Relaxed surfaces of Cu2ZnGeTe4 (I-42m)

Miller indices refer to the conventional cell with roughly a = 6.1 Å, c = 12.1 Å. A slab's termination, or an adsorbate's site, needn't be the most stable one. Unless it was free, the lattice is the bulk crystal's, which may come from another functional.

A (112) slab with N added as an adsorbate (Cu6Ge3NTe12Zn3), relaxed in RPBE with the first 16 atoms held:
25
Lattice="7.5166 0 0 0 8.7445 0 0 0 22.3178" pbc="T T F"
Ge 4.944 0 5.375
Cu 1.208 2.133 6.393
Cu 1.208 6.611 6.393
Zn 5.019 4.372 6.454
Te 2.378 4.372 6.649
Te 2.525 0 6.699
Te 6.222 2.064 6.773
Te 6.222 6.68 6.773
Zn 2.43 0 9.436
Cu 6.188 2.186 9.436
Ge 2.43 4.372 9.436
Cu 6.188 6.558 9.436
Te 7.345 0 10.283
Te 7.363 4.372 10.257
Te 3.751 2.202 10.381
Te 3.751 6.542 10.381
Cu 3.047 2.87 12.796
Zn 0.134 4.398 12.941
Ge 7.315 8.691 12.97
Cu 3.735 6.412 13.1
N 3.701 4.49 13.471
Te 4.747 0.025 13.597
Te 1.2 6.66 14.041
Te 0.988 2.08 14.11
Te 5.368 4.912 14.471

A (112) slab with N added as an adsorbate (Cu6Ge3NTe12Zn3), relaxed in RPBE with the first 16 atoms held:
25
Lattice="7.5166 0 0 0 8.7445 0 0 0 22.3178" pbc="T T F"
Ge 4.944 0 5.375
Cu 1.208 2.133 6.393
Cu 1.208 6.611 6.393
Zn 5.019 4.372 6.454
Te 2.378 4.372 6.649
Te 2.525 0 6.699
Te 6.222 2.064 6.773
Te 6.222 6.68 6.773
Zn 2.43 0 9.436
Cu 6.188 2.186 9.436
Ge 2.43 4.372 9.436
Cu 6.188 6.558 9.436
Te 7.345 0 10.283
Te 7.363 4.372 10.257
Te 3.751 2.202 10.381
Te 3.751 6.542 10.381
Zn 7.469 3.736 12.832
Cu 3.949 6.826 12.907
Cu 3.581 2.569 13.02
Ge 7.271 8.64 13.03
Te 4.757 0.315 13.766
N 6.375 4.949 13.9
Te 1.22 1.891 14.137
Te 4.333 4.723 14.318
Te 0.082 6.394 14.623

A (112) slab with N added as an adsorbate (Cu6Ge3NTe12Zn3), relaxed in RPBE with the first 16 atoms held:
25
Lattice="7.5166 0 0 0 8.7445 0 0 0 22.3178" pbc="T T F"
Ge 4.944 0 5.375
Cu 1.208 2.133 6.393
Cu 1.208 6.611 6.393
Zn 5.019 4.372 6.454
Te 2.378 4.372 6.649
Te 2.525 0 6.699
Te 6.222 2.064 6.773
Te 6.222 6.68 6.773
Zn 2.43 0 9.436
Cu 6.188 2.186 9.436
Ge 2.43 4.372 9.436
Cu 6.188 6.558 9.436
Te 7.345 0 10.283
Te 7.363 4.372 10.257
Te 3.751 2.202 10.381
Te 3.751 6.542 10.381
Cu 3.339 1.981 12.945
Cu 3.359 6.801 12.943
Zn 0.001 4.357 12.984
Ge 7.255 8.733 12.975
N 5.747 4.609 13.715
Te 4.748 0.024 13.911
Te 3.911 4.351 14.027
Te 1.011 2.078 14.09
Te 1.055 6.669 14.097

A (001) slab with N added as an adsorbate (Cu4Ge2NTe8Zn2), relaxed in RPBE with the first 11 atoms held:
17
Lattice="6.1833 0 0 0 6.1833 0 0 0 26.4883" pbc="T T F"
Cu 0 3.092 7.027
Te 1.665 1.331 7.296
Te 4.518 4.852 7.296
Zn 3.092 3.092 8.877
Ge 0 0 8.963
Te 4.657 1.563 10.568
Te 1.526 4.621 10.568
Cu 3.092 0 11.949
Cu 0 3.092 12.04
Te 1.565 1.529 13.42
Te 4.618 4.654 13.42
Zn 6.179 0.01 15.119
N 2.463 1.972 15.17
Ge 3.506 3.449 15.555
Cu 3.052 0.689 16.502
Te 5.216 1.91 16.964
Te 1.678 4.865 16.953

A (001) slab with N added as an adsorbate (Cu4Ge2NTe8Zn2), relaxed in RPBE with the first 11 atoms held:
17
Lattice="6.1833 0 0 0 6.1833 0 0 0 26.4883" pbc="T T F"
Cu 0 3.092 7.027
Te 1.665 1.331 7.296
Te 4.518 4.852 7.296
Zn 3.092 3.092 8.877
Ge 0 0 8.963
Te 4.657 1.563 10.568
Te 1.526 4.621 10.568
Cu 3.092 0 11.949
Cu 0 3.092 12.04
Te 1.565 1.529 13.42
Te 4.618 4.654 13.42
Ge 3.127 3.033 15.023
Zn 6.092 0.002 15.139
Te 4.622 1.683 16.734
N 0.856 5.692 16.785
Cu 2.475 0.453 16.876
Te 1.878 4.012 17.185
